Relaxed surfaces of CsTa7Te4 (Cmmm)

Miller indices refer to the conventional cell with roughly a = 4.9 Å, b = 49.6 Å, c = 4.9 Å. A slab's termination, or an adsorbate's site, needn't be the most stable one. Unless it was free, the lattice is the bulk crystal's, which may come from another functional.

A (010) slab with Ta8Te4 beyond the crystal's formula (Cs2Ta22Te12), relaxed in r2SCAN+rVV10:
36
Lattice="4.9158 0 0 0 4.9154 0 0 0 49.218" pbc="T T F"
Te 2.458 0 8.227
Te 0 2.458 8.225
Ta 0 0 9.731
Ta 2.458 2.458 9.73
Ta 2.458 0 11.246
Ta 0 2.458 11.244
Ta 0 0 12.768
Ta 2.458 2.458 12.768
Ta 2.458 0 14.28
Ta 0 2.458 14.276
Te 0 0 15.806
Te 2.458 2.458 15.806
Cs 0 2.458 18.701
Te 0 0 21.61
Te 2.458 2.458 21.61
Ta 2.458 0 23.143
Ta 0 2.458 23.146
Ta 0 0 24.609
Ta 2.458 2.458 24.609
Ta 2.458 0 26.075
Ta 0 2.458 26.072
Te 0 0 27.608
Te 2.458 2.458 27.608
Cs 0 2.458 30.517
Te 0 0 33.412
Te 2.458 2.458 33.412
Ta 2.458 0 34.938
Ta 0 2.458 34.942
Ta 0 0 36.45
Ta 2.458 2.458 36.45
Ta 2.458 0 37.972
Ta 0 2.458 37.974
Ta 0 0 39.487
Ta 2.458 2.458 39.488
Te 2.458 0 40.991
Te 0 2.458 40.993

A (010) slab with Ta2 beyond the crystal's formula (Cs6Ta44Te24), relaxed in r2SCAN+rVV10:
74
Lattice="6.9517 0 0 -0.0006 6.9517 0 0 0 55.0061" pbc="T T F"
Cs 0 0 8.335
Te 1.746 1.747 11.085
Te 5.205 1.746 11.088
Te 1.746 5.205 11.088
Te 5.205 5.205 11.085
Ta 0 0 12.633
Ta 3.476 0 12.628
Ta 0 3.476 12.628
Ta 3.476 3.476 12.628
Ta 1.739 1.739 14.133
Ta 5.213 1.739 14.135
Ta 1.738 5.213 14.135
Ta 5.213 5.213 14.133
Ta 0 0 15.661
Ta 3.476 0 15.665
Ta 0 3.476 15.665
Ta 3.476 3.476 15.671
Ta 1.737 1.737 17.17
Ta 5.214 1.738 17.173
Ta 1.737 5.214 17.173
Ta 5.214 5.214 17.17
Te 0 0 18.699
Te 3.476 0 18.7
Te 0 3.476 18.7
Te 3.476 3.476 18.702
Cs 1.738 1.738 21.594
Cs 5.213 5.214 21.594
Te 0 0 24.504
Te 3.476 0 24.504
Te 0 3.476 24.504
Te 3.476 3.476 24.504
Ta 1.738 1.738 26.037
Ta 5.214 1.738 26.034
Ta 1.737 5.214 26.034
Ta 5.213 5.214 26.037
Ta 0 0 27.503
Ta 3.476 0 27.503
Ta 0 3.476 27.503
Ta 3.476 3.476 27.503
Ta 1.738 1.738 28.969
Ta 5.214 1.738 28.972
Ta 1.737 5.214 28.972
Ta 5.213 5.214 28.969
Te 0 0 30.502
Te 3.476 0 30.502
Te 0 3.476 30.502
Te 3.476 3.476 30.502
Cs 1.738 1.738 33.412
Cs 5.213 5.214 33.412
Te 0 0 36.304
Te 3.476 0 36.306
Te 0 3.476 36.306
Te 3.476 3.476 36.307
Ta 1.738 1.738 37.837
Ta 5.213 1.738 37.833
Ta 1.738 5.213 37.833
Ta 5.213 5.213 37.837
Ta 0 0 39.336
Ta 3.476 0 39.341
Ta 0 3.476 39.341
Ta 3.476 3.476 39.345
Ta 1.737 1.737 40.874
Ta 5.214 1.737 40.871
Ta 1.737 5.215 40.871
Ta 5.214 5.215 40.874
Ta 0 0 42.378
Ta 3.476 0 42.379
Ta 0 3.476 42.379
Ta 3.476 3.476 42.373
Te 1.729 1.729 43.921
Te 5.222 1.729 43.918
Te 1.729 5.222 43.918
Te 5.222 5.223 43.921
Cs 3.476 3.476 46.671

A (010) slab with Ta6Te4 beyond the crystal's formula (Cs2Ta20Te12), relaxed in r2SCAN+rVV10:
34
Lattice="4.9158 0 0 0 4.9154 0 0 0 47.6035" pbc="T T F"
Te 2.458 0 8.196
Te 0 2.458 8.195
Ta 0 0 9.718
Ta 2.458 2.458 9.72
Ta 2.458 0 11.195
Ta 0 2.458 11.195
Ta 0 0 12.666
Ta 2.458 2.458 12.67
Te 2.458 0 14.196
Te 0 2.458 14.196
Cs 0 0 17.109
Te 2.458 0 20.003
Te 0 2.458 20.001
Ta 0 0 21.534
Ta 2.458 2.458 21.53
Ta 2.458 0 23.039
Ta 0 2.458 23.037
Ta 0 0 24.566
Ta 2.458 2.458 24.564
Ta 2.458 0 26.073
Ta 0 2.458 26.069
Te 0 0 27.602
Te 2.458 2.458 27.6
Cs 0 2.458 30.494
Te 0 0 33.407
Te 2.458 2.458 33.407
Ta 2.458 0 34.933
Ta 0 2.458 34.938
Ta 0 0 36.408
Ta 2.458 2.458 36.408
Ta 2.458 0 37.884
Ta 0 2.458 37.885
Te 0 0 39.408
Te 2.458 2.458 39.408

A (010) slab with CsTa5Te4 beyond the crystal's formula (Cs6Ta40Te24), relaxed in r2SCAN+rVV10:
70
Lattice="6.9517 0 0 -0.0006 6.9517 0 0 0 53.4204" pbc="T T F"
Cs 6.942 6.943 8.362
Te 1.738 1.738 11.097
Te 5.195 1.738 11.097
Te 1.737 5.195 11.097
Te 5.195 5.195 11.097
Ta 3.466 3.467 12.642
Ta 6.942 3.467 12.634
Ta 3.466 6.942 12.634
Ta 6.942 6.943 12.631
Ta 1.729 1.729 14.103
Ta 5.205 1.729 14.103
Ta 1.728 5.205 14.103
Ta 5.205 5.205 14.103
Ta 3.467 3.468 15.584
Ta 6.943 3.467 15.575
Ta 3.467 6.943 15.575
Ta 6.943 6.943 15.557
Te 1.731 1.731 17.103
Te 5.204 1.73 17.103
Te 1.73 5.205 17.103
Te 5.205 5.205 17.103
Cs 3.473 3.474 20.013
Cs 6.949 6.95 20.012
Te 1.741 1.741 22.908
Te 5.217 1.742 22.91
Te 1.741 5.218 22.91
Te 5.216 5.217 22.908
Ta 0.004 0.004 24.44
Ta 3.48 0.004 24.437
Ta 0.004 3.48 24.437
Ta 3.479 3.48 24.44
Ta 1.739 1.739 25.943
Ta 5.215 1.739 25.945
Ta 1.739 5.215 25.945
Ta 5.214 5.215 25.943
Ta 3.474 3.475 27.477
Ta 6.95 3.475 27.475
Ta 3.474 6.951 27.475
Ta 6.95 6.951 27.477
Ta 1.734 1.734 28.98
Ta 5.209 1.734 28.983
Ta 1.733 5.21 28.983
Ta 5.21 5.21 28.98
Te 3.473 3.473 30.512
Te 6.948 3.472 30.51
Te 3.472 6.948 30.51
Te 6.948 6.949 30.512
Cs 1.74 1.74 33.408
Cs 5.215 5.216 33.407
Te 0.007 0.007 36.318
Te 3.485 0.008 36.318
Te 0.007 3.485 36.318
Te 3.484 3.485 36.318
Ta 5.222 1.747 37.845
Ta 1.746 5.222 37.845
Ta 5.222 5.222 37.837
Ta 1.746 1.746 37.863
Ta 0.009 0.009 39.317
Ta 3.485 0.009 39.317
Ta 0.009 3.485 39.317
Ta 3.484 3.485 39.317
Ta 1.747 1.747 40.789
Ta 5.223 1.747 40.786
Ta 1.747 5.223 40.786
Ta 5.223 5.223 40.778
Te 0 0 42.324
Te 3.494 0 42.324
Te 0 3.494 42.324
Te 3.494 3.494 42.324
Cs 1.747 1.747 45.058
